Ca2Ag3Ga (Cm)

This crystal was derived from Ca2Au3Ga (Cm; itself a constructed crystal) by replacing Au by Ag.

Method
We optimised the atoms and lattice with plane-wave r2SCAN, keeping the symmetry. For comparison we relaxed it with the hybrid HSE06.

Computing times, on virtual CPUs of a shared AMD EPYC server
Method | k-points | One run
r2SCAN | 10×10×7 | 2.8 min on 1 CPU
r2SCAN+SOC | 10×10×7 | 7.8 min on 16 CPUs
HSE06 | 8×8×6 | 2.3 min on 8 CPUs
One run is the wall time to compute the 6-atom cell from scratch, at fixed geometry with those k-points, plus any analysis of its bands, orbitals and charges, which differs between methods.

The plasma energy is the unscreened one, from the bands' slopes on the Fermi surface, which was sampled on a fine grid of its own, and not on the k-mesh. It is not the plasmon's energy, which is shifted by transitions between bands. Among metals that have been measured, Drude fits to optical data mostly come within 10% of such values for simple and noble metals. They are up to about 40% lower for transition metals and their compounds, and lower still for strongly correlated ones. The mean over directions is a root mean square. The resistivity is only the part that phonons cause in a perfect, ordered crystal, by the Boltzmann equation with harmonic phonons and no thermal expansion. In tests, half of 74 compounds measured 1.1 to 2 times r2SCAN's value, or 1.2 to 2.1 times PBEsol's, in part from their defects. A quarter measured more, carbides often several times as much, and a few about a third less than was computed. The mean over directions is the inverse of the mean conductivity, and is near a polycrystal's value. HSE06 tends to make a metal's bands too wide and its moments too large, so a GGA is often nearer to measurement.

Structure
{"space_group": "Cm (No. 8)", "abc_angstrom": [10.624, 4.693, 7.341], "angles": [90, 132.54, 90], "sites": [["Ca", "2a", 0.0042, 0, 0.0036], ["Ca", "2a", 0.9051, 0, 0.402], ["Ga", "2a", 0.2815, 0, 0.5912], ["Ag", "2a", 0.6291, 0, 0.4385], ["Ag", "2a", 0.6049, 0, 0.8105], ["Ag", "2a", 0.2947, 0, 0.9776]]}

Properties
Property | Method and value
Formation energy (eV/atom) | r2SCAN gives −0.350, HSE06 gives −0.320
Volume per atom (Å³) | r2SCAN gives 22.47, HSE06 gives 23.22
Resistivity from phonons at 300 K (mean over directions), in μΩ cm | r2SCAN gives 33.3
Drude plasma energy (mean over directions), in eV | r2SCAN gives 3.84

It has no band gap in r2SCAN. It has none in HSE06 either.

Stability
At 0 K, r2SCAN finds no imaginary vibration in a supercell of 108 atoms.